Orthorhombic BaCuInSn2 from first principles

BaCuInSn2 was derived from BaPtInSn2 (Imm2; itself a constructed crystal) by replacing Pt by Cu.

We optimised the atoms and lattice with plane-wave r2SCAN in our DFT code, keeping the symmetry. For comparison we relaxed it with PBEsol (our DFT code).

Computing times, on virtual CPUs of a shared Intel Xeon server
Method | k-points | One run
r2SCAN (our DFT code) | 8×8×8 | 2.4 min on 1 CPU
PBEsol (our DFT code) | 8×8×8 | 2 min on 1 CPU
r2SCAN+SOC (our DFT code) | 8×8×8 | 3.4 min on 4 CPUs
HSE06 (our DFT code) | 7×7×7 | 5.5 min on 6 CPUs
One run is the wall time to compute the 5-atom cell from scratch, at fixed geometry with those k-points, plus any analysis of its bands, orbitals and charges, which differs between methods.

The plasma energy is the unscreened one, from the bands' slopes on the Fermi surface, which was sampled on a fine grid of its own, and not on the k-mesh. It is not the plasmon's energy, which is shifted by transitions between bands. Among metals that have been measured, Drude fits to optical data mostly come within 10% of such values for simple and noble metals. They are up to about 40% lower for transition metals and their compounds, and lower still for strongly correlated ones. The mean over directions is a root mean square. The resistivity is only the part that phonons cause in a perfect, ordered crystal, by the Boltzmann equation with harmonic phonons and no thermal expansion. In tests, half of 74 compounds measured 1.1 to 2 times r2SCAN's value, or 1.2 to 2.1 times PBEsol's, in part from their defects. A quarter measured more, carbides often several times as much, and a few about a third less than was computed. The mean over directions is the inverse of the mean conductivity, and is near a polycrystal's value.

The crystal is orthorhombic (Imm2). Its primitive cell in extended XYZ format, in Å:
5
Lattice="-4.7831 0 0 0 4.9196 0 2.3916 -2.4598 -5.6643" pbc="T T T"
In -2.392 0 -2.745
Sn 0 0 -4.651
Sn 0 2.46 -2.821
Ba 0 0 -0.024
Cu -2.392 2.46 -1.611

At 0 K, r2SCAN finds no imaginary vibration in a supercell of 135 atoms.

Method | Formation energy (eV/atom) | Volume per atom (Å³) | Resistivity from phonons at 300 K (mean over directions), in μΩ cm | Drude plasma energy (mean over directions), in eV
r2SCAN | −0.443 | 26.66 | 27.2 | 3.94
PBEsol | −0.439 | 25.73 | 23.2 | 4.02

It has no band gap in r2SCAN. It has none in HSE06 either. GAM in the program VASP disagrees on the formation energy, giving −0.146 eV/atom.